Relaxed structures: In0.375Al0.4375Ga0.1875As0.3125Sb0.6875/Al0.625Ga0.375As0.375Sb0.625 on InAs0.375P0.625(001)

Each layer is strained to the substrate's lattice, and an alloy is one quasirandom cell.

Bulk In0.375Al0.4375Ga0.1875As0.3125Sb0.6875, strained in its (001) plane (7 Al, 5 As, 3 Ga, 6 In and 11 Sb atoms), relaxed in r2SCAN+rVV10:
32
Lattice="8.4287 0 0 0 8.4287 0 0 0 12.6412" pbc="T T T"
In 4.092 4.323 0.829
In 4.183 8.328 0.922
Al 0.15 4.233 0.974
Ga 0.037 8.401 1.023
Sb 6.372 4.306 2.396
As 6.388 8.345 2.389
As 2.066 4.204 2.519
As 2.048 8.427 2.497
Al 2.087 6.328 3.823
Al 2.168 2.088 3.898
Al 6.339 6.438 3.901
In 6.247 2.021 3.981
Sb 0.02 6.333 5.444
Sb 4.192 6.343 5.415
As 4.077 2.085 5.488
Sb 0.107 2.088 5.559
Ga 4.156 0.073 6.945
Al 4.168 4.124 6.918
Al 0.028 4.258 7.054
Ga 0.038 8.375 7.055
Sb 6.283 4.222 8.507
Sb 6.294 8.422 8.495
Sb 2.135 4.325 8.621
Sb 2.127 8.325 8.598
In 2.048 2.089 10.234
In 6.397 2.104 10.265
Al 2.193 6.346 10.332
In 6.255 6.326 10.334
As 4.105 6.355 11.831
Sb 4.207 2.085 11.902
Sb 0.109 6.337 11.993
Sb 0.029 2.087 12.115

Bulk Al0.625Ga0.375As0.375Sb0.625, strained in its (001) plane (10 Al, 6 As, 6 Ga and 10 Sb atoms), relaxed in r2SCAN+rVV10:
32
Lattice="8.4287 0 0 0 8.4287 0 0 0 11.9203" pbc="T T T"
Ga 4.202 4.097 0.628
Ga 4.114 0.102 0.727
Ga 8.427 4.215 0.683
Al 0.123 0.003 0.812
As 2.123 0.046 2.235
Sb 6.313 0.037 2.231
Sb 2.104 4.183 2.223
Sb 6.314 4.17 2.216
Al 2.121 6.442 3.636
Al 2.014 1.999 3.748
Al 6.304 6.314 3.75
Al 6.437 2.105 3.865
As 0.05 2.064 5.276
Sb 4.188 2.077 5.26
Sb 0.038 6.344 5.275
Sb 4.174 6.355 5.284
Al 0.12 4.087 6.711
Al 0.009 0.108 6.812
Ga 4.103 4.201 6.764
Al 4.211 0.018 6.888
As 2.103 0.037 8.2
As 6.327 0.052 8.195
As 2.107 4.171 8.198
Sb 6.314 4.183 8.197
Al 2.098 6.319 9.491
Ga 2.182 2.103 9.621
Al 6.33 6.452 9.6
Ga 6.22 2.013 9.712
Sb 0.018 2.077 11.124
As 4.171 2.067 11.118
Sb 4.178 6.347 11.127
Sb 0.037 6.358 11.119

A superlattice of the two layers (26 Al, 17 As, 13 Ga, 9 In and 31 Sb atoms), relaxed in r2SCAN:
96
Lattice="8.4287 0 0 0 8.4287 0 0 0 36.8437" pbc="T T T"
Al 0.156 4.091 0.836
Ga 0.04 0.072 0.941
In 4.069 4.208 0.903
In 4.208 0.005 1.022
Sb 6.421 4.252 2.348
As 6.445 8.412 2.4
As 2.011 0.038 2.487
As 1.994 4.158 2.496
Al 2.056 6.322 3.765
Al 6.375 6.427 3.822
Al 2.14 2.089 3.921
In 6.284 2.043 4.032
Sb 4.2 6.334 5.329
Sb 0.017 6.326 5.424
As 4.077 2.088 5.48
Sb 0.124 2.089 5.619
Ga 4.159 0.051 6.909
Al 4.166 4.138 6.891
Al 0.029 4.276 7.068
Ga 0.039 8.35 7.065
Sb 6.273 4.229 8.498
Sb 6.285 8.411 8.485
Sb 2.147 4.333 8.616
Sb 2.14 8.311 8.593
In 2.052 2.088 10.225
In 6.397 2.103 10.252
Al 2.199 6.34 10.336
In 6.248 6.323 10.333
As 4.105 6.348 11.834
Sb 4.211 2.084 11.901
Sb 0.107 6.33 11.988
Sb 0.027 2.091 12.116
In 4.104 4.323 13.477
Al 0.137 4.239 13.627
In 4.178 8.322 13.56
Ga 0.036 8.393 13.658
As 6.382 8.321 15.023
Sb 6.367 4.321 15.076
As 2.048 8.419 15.139
As 2.07 4.212 15.152
Al 2.17 2.096 16.517
Al 2.089 6.322 16.478
In 6.226 1.994 16.603
Al 6.335 6.457 16.593
Sb 0.1 2.082 18.141
As 4.068 2.065 18.115
Sb 0.036 6.37 18.121
Sb 4.172 6.355 18.109
Ga 4.175 4.101 19.54
Ga 4.08 0.1 19.647
Ga 0.005 4.23 19.611
Al 0.123 0.007 19.742
Sb 6.298 0.046 21.141
Sb 6.303 4.165 21.122
As 2.109 0.043 21.18
Sb 2.099 4.201 21.166
Al 2.115 6.449 22.586
Al 2.009 2.006 22.681
Al 6.295 6.316 22.657
Al 6.434 2.107 22.786
As 0.043 2.067 24.21
Sb 4.188 2.078 24.186
Sb 0.019 6.345 24.204
Sb 4.179 6.358 24.213
Al 0.114 4.091 25.649
Al 0.005 0.106 25.747
Ga 4.103 4.202 25.69
Al 4.211 0.02 25.816
As 2.107 0.035 27.133
As 6.32 0.055 27.133
As 2.111 4.175 27.13
Sb 6.307 4.188 27.133
Al 2.109 6.32 28.434
Al 6.323 6.454 28.539
Ga 6.214 2.019 28.649
Ga 2.187 2.104 28.558
Sb 0.016 2.081 30.047
Sb 0.037 6.358 30.046
As 4.175 2.069 30.075
Sb 4.183 6.344 30.09
Ga 4.209 4.093 31.526
Ga 8.425 4.215 31.529
Al 0.122 0.009 31.649
Ga 4.123 0.104 31.615
Sb 6.347 0.039 33.111
As 2.099 0.061 33.09
Sb 2.081 4.179 33.093
Sb 6.346 4.166 33.104
Al 2.087 6.456 34.478
Al 1.982 1.995 34.633
Al 6.36 6.318 34.638
Al 6.498 2.099 34.763
Sb 4.199 2.066 36.048
Sb 4.166 6.362 36.048
As 0.073 2.057 36.244
Sb 0.075 6.341 36.21
